Relaxed surfaces of Zr4C3Au2 (P4/mmm)

Miller indices refer to the conventional cell with roughly a = 3.4 Å, c = 12.6 Å. A slab's termination, or an adsorbate's site, needn't be the most stable one. Unless it was free, the lattice is the bulk crystal's, which may come from another functional.

A (001) slab (2 Au, 3 C and 4 Zr atoms, net moment 0.6 μB), relaxed in r2SCAN with the first 3 atoms held:
9
Lattice="3.2866 0 0 0 3.2866 0 0 0 25.6174" pbc="T T F"
Au 0 0 11.287
C 0 0 13.511
Zr 1.643 1.643 13.496
Au 0 0 7.74
Zr 1.643 1.643 9.501
Zr 0 0 15.798
C 1.643 1.643 15.803
Zr 1.643 1.643 18.077
C 0 0 18.152

A (001) slab (2 Au, 3 C and 4 Zr atoms, net moment 0.6 μB), relaxed in r2SCAN with the first 3 atoms held:
9
Lattice="3.2866 0 0 0 3.2866 0 0 0 25.6174" pbc="T T F"
Au 0 0 6.49
Zr 1.643 1.643 8.251
Au 0 0 10.037
C 0 0 12.234
Zr 1.643 1.643 12.202
Zr 0 0 14.511
C 1.643 1.643 14.518
Zr 1.643 1.643 16.791
C 0 0 16.867

A (001) slab with F added as an adsorbate (8 Au, 12 C, 1 F and 16 Zr atoms, net moment 1.9 μB), relaxed in r2SCAN with the first 12 atoms held:
37
Lattice="6.5732 0 0 0 6.5732 0 0 0 25.6174" pbc="T T F"
Au 0 0 6.49
Au 3.287 0 6.49
Au 0 3.287 6.49
Au 3.287 3.287 6.49
Zr 1.643 1.643 8.251
Zr 4.93 1.643 8.251
Zr 1.643 4.93 8.251
Zr 4.93 4.93 8.251
Au 0 0 10.037
Au 3.287 0 10.037
Au 0 3.287 10.037
Au 3.287 3.287 10.037
Zr 1.643 1.643 12.22
Zr 4.93 1.643 12.213
C 3.288 3.288 12.238
C 6.571 3.288 12.238
Zr 1.643 4.93 12.213
Zr 4.93 4.93 12.246
C 3.288 6.571 12.238
C 6.571 6.571 12.238
C 1.643 1.643 14.448
C 4.93 1.643 14.543
C 1.643 4.93 14.543
C 4.93 4.93 14.512
Zr 0.015 0.015 14.554
Zr 3.271 0.015 14.554
Zr 0.015 3.271 14.554
Zr 3.271 3.271 14.554
Zr 4.93 1.643 16.824
Zr 1.643 4.93 16.824
Zr 4.93 4.93 16.824
C 3.3 3.3 16.854
C 6.56 3.3 16.853
C 3.3 6.56 16.853
C 6.56 6.56 16.853
Zr 1.643 1.643 17.155
F 1.645 1.645 19.095

A (001) slab with F added as an adsorbate (8 Au, 12 C, 1 F and 16 Zr atoms, net moment 2.1 μB), relaxed in r2SCAN with the first 24 atoms held:
37
Lattice="6.5732 0 0 0 6.5732 0 0 0 25.6174" pbc="T T F"
C 0 0 6.215
C 3.287 0 6.215
C 0 3.287 6.215
C 3.287 3.287 6.215
Zr 1.643 1.643 6.29
Zr 4.93 1.643 6.29
Zr 1.643 4.93 6.29
Zr 4.93 4.93 6.29
Zr 0 0 8.57
Zr 3.287 0 8.57
C 1.643 1.643 8.564
C 4.93 1.643 8.564
Zr 0 3.287 8.57
Zr 3.287 3.287 8.57
C 1.643 4.93 8.564
C 4.93 4.93 8.564
C 0 0 10.856
C 3.287 0 10.856
Zr 1.643 1.643 10.872
Zr 4.93 1.643 10.872
C 0 3.287 10.856
C 3.287 3.287 10.856
Zr 1.643 4.93 10.872
Zr 4.93 4.93 10.872
Au 0.067 0.067 13.055
Au 3.219 0.067 13.055
Au 0.067 3.219 13.055
Au 3.219 3.219 13.055
Zr 4.93 4.93 14.682
Zr 4.93 1.643 14.778
Zr 1.643 4.93 14.778
Zr 1.643 1.643 15.217
Au 3.479 3.479 16.572
Au 6.381 3.479 16.572
Au 3.479 6.381 16.572
Au 6.381 6.381 16.572
F 1.643 1.643 17.28

A (001) slab (8 Au, 12 C and 16 Zr atoms, net moment 2 μB), relaxed in r2SCAN with the first 12 atoms held:
36
Lattice="6.5732 0 0 0 6.5732 0 0 0 25.6174" pbc="T T F"
Au 0 0 6.49
Au 3.287 0 6.49
Au 0 3.287 6.49
Au 3.287 3.287 6.49
Zr 1.643 1.643 8.251
Zr 4.93 1.643 8.251
Zr 1.643 4.93 8.251
Zr 4.93 4.93 8.251
Au 0 0 10.037
Au 3.287 0 10.037
Au 0 3.287 10.037
Au 3.287 3.287 10.037
C 0 0 12.232
C 3.286 0 12.232
Zr 1.643 1.643 12.203
Zr 4.93 1.643 12.201
C 0 3.286 12.232
C 3.286 3.286 12.232
Zr 1.643 4.93 12.201
Zr 4.93 4.93 12.202
Zr 0 0 14.514
Zr 3.287 0 14.514
C 1.643 1.643 14.518
C 4.93 1.643 14.516
Zr 0 3.287 14.514
Zr 3.287 3.287 14.514
C 1.643 4.93 14.516
C 4.93 4.93 14.517
Zr 1.643 1.643 16.791
Zr 4.93 1.643 16.79
Zr 1.643 4.93 16.79
Zr 4.93 4.93 16.791
C 0 0 16.857
C 3.286 0 16.857
C 0 3.286 16.857
C 3.287 3.287 16.858
